Relaxed structures from a DFT study of the reaction Ge2H5* → GeH* + GeH4(g) (elimination from an adsorbed fragment; the group's GeH3 leaves with one of its own H atoms) at two bonded surface atoms (Si-Ge2H5 and Si-H) on otherwise H-covered Si(110)

They can include metastable forms and reference structures, such as a clean host or a free molecule. Learned potentials proposed many of the starting structures, and made any amorphous part.

A slab (Ge2H28Si60), relaxed in r2SCAN+rVV10 with the first 24 atoms held:
90
Lattice="11.5311 0 0 0 10.8716 0 0 0 27.5" pbc="T T F"
H 0 0.499 6
H 3.844 0.499 6
H 7.687 0.499 6
H 1.922 3.578 6
H 5.766 3.578 6
H 9.609 3.578 6
H 0 5.934 6
H 3.844 5.934 6
H 7.687 5.934 6
H 1.922 9.014 6
H 5.766 9.014 6
H 9.609 9.014 6
Si 0 1.359 7.217
Si 3.844 1.359 7.217
Si 7.687 1.359 7.217
Si 1.922 2.718 7.217
Si 5.766 2.718 7.217
Si 9.609 2.718 7.217
Si 0 6.795 7.217
Si 3.844 6.795 7.217
Si 7.687 6.795 7.217
Si 1.922 8.154 7.217
Si 5.766 8.154 7.217
Si 9.609 8.154 7.217
Si 0 -0.001 9.129
Si 3.845 0.001 9.13
Si 7.685 0.001 9.128
Si 1.923 4.079 9.128
Si 5.765 4.075 9.139
Si 9.608 4.077 9.129
Si -0.001 5.432 9.127
Si 3.845 5.434 9.129
Si 7.686 5.433 9.129
Si 1.923 9.514 9.13
Si 5.765 9.513 9.13
Si 9.608 9.514 9.129
Si 0.002 1.367 11.042
Si 3.845 1.361 11.049
Si 7.684 1.365 11.043
Si 1.924 2.721 11.046
Si 9.608 2.72 11.048
Si 3.843 6.792 11.048
Si 7.686 6.79 11.047
Si 11.529 6.789 11.044
Si 1.918 8.147 11.043
Si 5.765 8.148 11.046
Si 9.609 8.148 11.042
Si 5.764 2.726 11.074
Si 9.616 9.521 12.948
Si 7.687 10.865 12.948
Si 0.001 0.008 12.957
Si 1.92 4.077 12.968
Si 5.762 4.086 13.012
Si 9.607 4.076 12.972
Si 3.839 5.441 12.976
Si 7.689 5.44 12.975
Si 11.529 5.436 12.969
Si 1.914 9.509 12.956
Si 5.766 9.505 12.965
Si 3.838 10.855 12.953
Si 3.839 1.344 14.858
Si 7.68 1.352 14.856
Si 11.527 1.365 14.875
Si 1.922 2.701 14.872
Si 5.756 2.691 14.917
Si 9.599 2.701 14.879
Si 0.001 6.811 14.874
Si 3.84 6.818 14.88
Si 7.713 6.829 14.869
Si 5.773 8.148 14.885
Si 1.919 8.158 14.874
Si 9.625 8.173 14.863
H -0.001 0.485 16.084
H 3.833 0.48 16.08
H 7.687 0.461 16.057
H 1.92 3.576 16.084
H 9.585 3.572 16.095
H 3.817 5.945 16.092
H 11.521 5.944 16.092
H 7.769 5.965 16.083
H 1.913 9.037 16.083
H 5.772 9.03 16.093
H 9.624 9.047 16.076
Ge 5.61 3.599 17.126
H 6.256 4.967 17.321
H 4.13 3.735 17.494
H 6.051 0.627 18.416
H 8.13 1.971 18.435
Ge 6.621 2.023 18.645
H 6.343 2.435 20.088

A slab (GeH24Si60), relaxed in r2SCAN+rVV10 with the first 24 atoms held:
85
Lattice="11.5311 0 0 0 10.8716 0 0 0 27.5" pbc="T T F"
H 0 0.499 6
H 3.844 0.499 6
H 7.687 0.499 6
H 1.922 3.578 6
H 5.766 3.578 6
H 9.609 3.578 6
H 0 5.934 6
H 3.844 5.934 6
H 7.687 5.934 6
H 1.922 9.014 6
H 5.766 9.014 6
H 9.609 9.014 6
Si 0 1.359 7.217
Si 3.844 1.359 7.217
Si 7.687 1.359 7.217
Si 1.922 2.718 7.217
Si 5.766 2.718 7.217
Si 9.609 2.718 7.217
Si 0 6.795 7.217
Si 3.844 6.795 7.217
Si 7.687 6.795 7.217
Si 1.922 8.154 7.217
Si 5.766 8.154 7.217
Si 9.609 8.154 7.217
Si 7.689 0.001 9.136
Si 1.921 4.08 9.128
Si 5.766 4.075 9.129
Si 9.61 4.071 9.135
Si 3.846 5.433 9.121
Si 7.689 5.433 9.129
Si 11.526 5.438 9.134
Si 1.92 9.515 9.131
Si 5.768 9.515 9.132
Si 9.607 9.515 9.128
Si -0.001 10.87 9.128
Si 3.844 10.869 9.129
Si 1.928 2.71 11.038
Si 5.769 2.711 11.044
Si 3.842 6.812 11.022
Si 7.687 6.797 11.044
Si 0.012 1.35 11.05
Si 3.848 1.346 11.053
Si 7.685 1.354 11.063
Si 9.614 2.706 11.056
Si 11.517 6.806 11.051
Si 1.913 8.154 11.05
Si 5.772 8.161 11.056
Si 9.595 8.175 11.058
Si 3.849 5.406 12.896
Si 7.658 0.056 13.032
Si 1.912 4.069 12.953
Si 5.766 4.071 12.957
Si 9.609 4.075 12.967
Si 7.69 5.435 12.958
Si 11.529 5.436 12.959
Si 1.936 9.478 12.995
Si 5.772 9.508 12.993
Si 9.596 9.562 12.969
Si 0.013 10.864 12.976
Si 3.841 10.855 12.978
Si 3.919 6.739 14.805
Si 3.837 1.386 14.853
Si 11.498 1.369 14.875
Si 7.59 1.491 14.936
Si 1.893 2.7 14.861
Si 9.584 2.732 14.894
Si 0.011 6.788 14.88
Si 7.77 6.809 14.861
Si 1.969 8.072 14.911
Si 5.819 8.107 14.898
Si 9.656 8.184 14.855
Si 5.65 2.869 14.969
H 3.921 5.677 16.003
H 3.84 0.533 16.084
H 11.518 0.499 16.091
H 7.601 0.605 16.141
H 1.885 3.588 16.063
H 9.651 3.627 16.09
H 11.492 5.916 16.093
H 7.868 5.955 16.076
H 2.012 8.933 16.131
H 5.75 8.954 16.127
H 9.64 9.03 16.087
Ge 4.862 4.3 16.874
H 6.152 5.2 16.949
